Relaxed surfaces of CaTi2N3 (P-3m1)

Miller indices refer to the conventional cell with roughly a = 3.1 Å, c = 8.0 Å. A slab's termination, or an adsorbate's site, needn't be the most stable one. Unless it was free, the lattice is the bulk crystal's, which may come from another functional.

A (01-12) slab (4 Ca, 12 N and 8 Ti atoms), relaxed in RPBE:
24
Lattice="3.1059 0 0 0 9.6328 0 0 0 22.0525" pbc="T T F"
N 1.553 1.955 7.536
Ca 0 9.553 7.465
Ti 0 3.259 7.813
N 1.553 4.847 7.778
N 1.553 7.711 7.759
Ti 0 6.344 7.957
N 0 3.338 9.761
Ca 1.553 1.451 9.887
Ti 1.553 4.809 9.948
N 0 6.31 9.933
Ti 1.553 7.866 9.969
N 0 9.289 9.984
N 1.553 4.85 12.068
Ti 0 6.273 12.083
N 1.553 7.83 12.12
Ti 0 9.331 12.105
Ca 0 3.055 12.166
N 1.553 1.168 12.291
Ti 1.553 7.795 14.096
Ti 1.553 1.247 14.24
N 0 6.429 14.293
N 0 9.292 14.275
N 0 2.551 14.517
Ca 1.553 4.586 14.588

A (01-12) slab with H added as an adsorbate (8 Ca, 1 H, 24 N and 16 Ti atoms), relaxed in RPBE with the first 24 atoms held:
49
Lattice="6.2118 0 0 0 9.6328 0 0 0 22.0525" pbc="T T F"
Ca 0 9.553 6.215
Ca 3.106 9.553 6.215
N 1.553 1.955 6.286
N 4.659 1.955 6.286
N 1.553 4.847 6.528
N 4.659 4.847 6.528
N 1.553 7.711 6.509
N 4.659 7.711 6.509
Ti 0 3.259 6.563
Ti 3.106 3.259 6.563
Ti 0 6.344 6.707
Ti 3.106 6.344 6.707
N 0 3.338 8.511
N 3.106 3.338 8.511
Ca 1.553 1.451 8.637
Ca 4.659 1.451 8.637
Ti 1.553 4.809 8.698
Ti 4.659 4.809 8.698
N 0 6.31 8.683
N 3.106 6.31 8.683
Ti 1.553 7.866 8.719
Ti 4.659 7.866 8.719
N 0 9.289 8.734
N 3.106 9.289 8.734
N 1.55 4.855 10.826
N 4.662 4.855 10.826
Ti 0 6.286 10.827
Ti 3.106 6.293 10.824
Ti 0 9.322 10.841
Ti 3.106 9.305 10.826
Ca 3.106 3.066 10.907
N 1.552 7.832 10.857
N 4.66 7.832 10.857
N 1.55 1.18 11.043
N 4.662 1.179 11.042
Ca 0 3.069 10.959
Ti 1.535 7.805 12.84
Ti 4.676 7.805 12.841
Ti 1.642 1.157 12.956
Ti 4.57 1.157 12.955
N 0 6.444 13.047
N 3.106 9.329 13.037
N 3.106 6.458 13.063
N 0 9.313 13.052
N 3.106 2.534 13.263
Ca 1.575 4.655 13.307
Ca 4.637 4.654 13.307
N 0 2.646 13.388
H 6.21 2.607 14.425

A (01-12) slab with OH added as an adsorbate (8 Ca, 1 H, 24 N, 1 O and 16 Ti atoms), relaxed in RPBE with the first 24 atoms held:
50
Lattice="6.2118 0 0 0 9.6328 0 0 0 22.0525" pbc="T T F"
Ca 0 9.553 6.215
Ca 3.106 9.553 6.215
N 1.553 1.955 6.286
N 4.659 1.955 6.286
N 1.553 4.847 6.528
N 4.659 4.847 6.528
N 1.553 7.711 6.509
N 4.659 7.711 6.509
Ti 0 3.259 6.563
Ti 3.106 3.259 6.563
Ti 0 6.344 6.707
Ti 3.106 6.344 6.707
N 0 3.338 8.511
N 3.106 3.338 8.511
Ca 1.553 1.451 8.637
Ca 4.659 1.451 8.637
Ti 1.553 4.809 8.698
Ti 4.659 4.809 8.698
N 0 6.31 8.683
N 3.106 6.31 8.683
Ti 1.553 7.866 8.719
Ti 4.659 7.866 8.719
N 0 9.289 8.734
N 3.106 9.289 8.734
N 1.549 4.86 10.785
N 4.663 4.86 10.785
Ti 3.106 6.253 10.836
Ti 0 6.23 10.874
N 1.553 7.821 10.863
N 4.659 7.821 10.863
Ti 0 9.329 10.856
Ti 3.106 9.351 10.862
N 1.56 1.163 11.041
N 4.652 1.163 11.041
Ca 0 3.069 10.961
Ca 3.106 3.09 10.999
Ti 1.562 7.763 12.835
Ti 4.65 7.763 12.835
N 0 6.43 12.923
Ti 1.546 1.227 13.004
Ti 4.666 1.227 13.004
N 3.106 6.414 13.041
N 0 9.26 13.015
N 3.106 9.258 12.996
N 0 2.463 13.244
N 3.106 2.498 13.334
Ca 1.498 4.55 13.715
Ca 4.714 4.55 13.715
O 0 4.752 15.41
H 0 4.125 16.148

A (01-12) slab with OH added as an adsorbate (8 Ca, 1 H, 24 N, 1 O and 16 Ti atoms), relaxed in RPBE with the first 24 atoms held:
50
Lattice="6.2118 0 0 0 9.6328 0 0 0 22.0525" pbc="T T F"
Ca 0 9.553 6.215
Ca 3.106 9.553 6.215
N 1.553 1.955 6.286
N 4.659 1.955 6.286
N 1.553 4.847 6.528
N 4.659 4.847 6.528
N 1.553 7.711 6.509
N 4.659 7.711 6.509
Ti 0 3.259 6.563
Ti 3.106 3.259 6.563
Ti 0 6.344 6.707
Ti 3.106 6.344 6.707
N 0 3.338 8.511
N 3.106 3.338 8.511
Ca 1.553 1.451 8.637
Ca 4.659 1.451 8.637
Ti 1.553 4.809 8.698
Ti 4.659 4.809 8.698
N 0 6.31 8.683
N 3.106 6.31 8.683
Ti 1.553 7.866 8.719
Ti 4.659 7.866 8.719
N 0 9.289 8.734
N 3.106 9.289 8.734
N 1.552 4.859 10.832
N 4.66 4.86 10.806
Ca 0.001 3.062 10.917
Ca 3.099 3.063 10.922
Ti 0.017 6.274 10.893
Ti 3.087 6.292 10.852
N 1.561 7.829 10.883
N 4.667 7.833 10.873
Ti 0.035 9.311 10.874
Ti 3.082 9.319 10.872
N 1.549 1.163 11.043
N 4.655 1.174 11.039
Ti 4.698 7.803 12.838
Ti 4.658 1.243 12.971
Ti 1.542 1.265 13
N 3.113 6.422 13.006
N 6.173 6.4 12.966
N 3.112 9.297 13.001
N 6.18 9.308 13.026
Ti 1.637 7.784 13.216
N 3.088 2.555 13.272
N 6.207 2.561 13.266
Ca 1.537 4.586 13.4
Ca 4.643 4.579 13.351
O 1.59 7.651 15.124
H 0.87 8.115 15.578

A (01-12) slab (8 Ca, 24 N and 16 Ti atoms), relaxed in RPBE with the first 24 atoms held:
48
Lattice="6.2118 0 0 0 9.6328 0 0 0 22.0525" pbc="T T F"
Ca 0 9.553 6.215
Ca 3.106 9.553 6.215
N 1.553 1.955 6.286
N 4.659 1.955 6.286
N 1.553 4.847 6.528
N 4.659 4.847 6.528
N 1.553 7.711 6.509
N 4.659 7.711 6.509
Ti 0 3.259 6.563
Ti 3.106 3.259 6.563
Ti 0 6.344 6.707
Ti 3.106 6.344 6.707
N 0 3.338 8.511
N 3.106 3.338 8.511
Ca 1.553 1.451 8.637
Ca 4.659 1.451 8.637
Ti 1.553 4.809 8.698
Ti 4.659 4.809 8.698
N 0 6.31 8.683
N 3.106 6.31 8.683
Ti 1.553 7.866 8.719
Ti 4.659 7.866 8.719
N 0 9.289 8.734
N 3.106 9.289 8.734
N 1.553 4.854 10.822
N 4.659 4.854 10.822
Ti 0 6.272 10.834
Ti 3.106 6.272 10.834
Ca 0 3.059 10.918
Ca 3.106 3.058 10.918
N 1.553 7.832 10.871
N 4.659 7.832 10.871
Ti 0 9.334 10.856
Ti 3.106 9.334 10.856
N 1.553 1.169 11.04
N 4.659 1.169 11.04
Ti 1.553 7.799 12.847
Ti 4.659 7.799 12.847
Ti 1.553 1.251 12.991
Ti 4.659 1.251 12.991
N 0 6.431 13.046
N 3.106 6.431 13.047
N 0 9.296 13.026
N 3.106 9.296 13.026
N 0 2.554 13.27
N 3.106 2.554 13.27
Ca 1.553 4.59 13.344
Ca 4.659 4.59 13.344
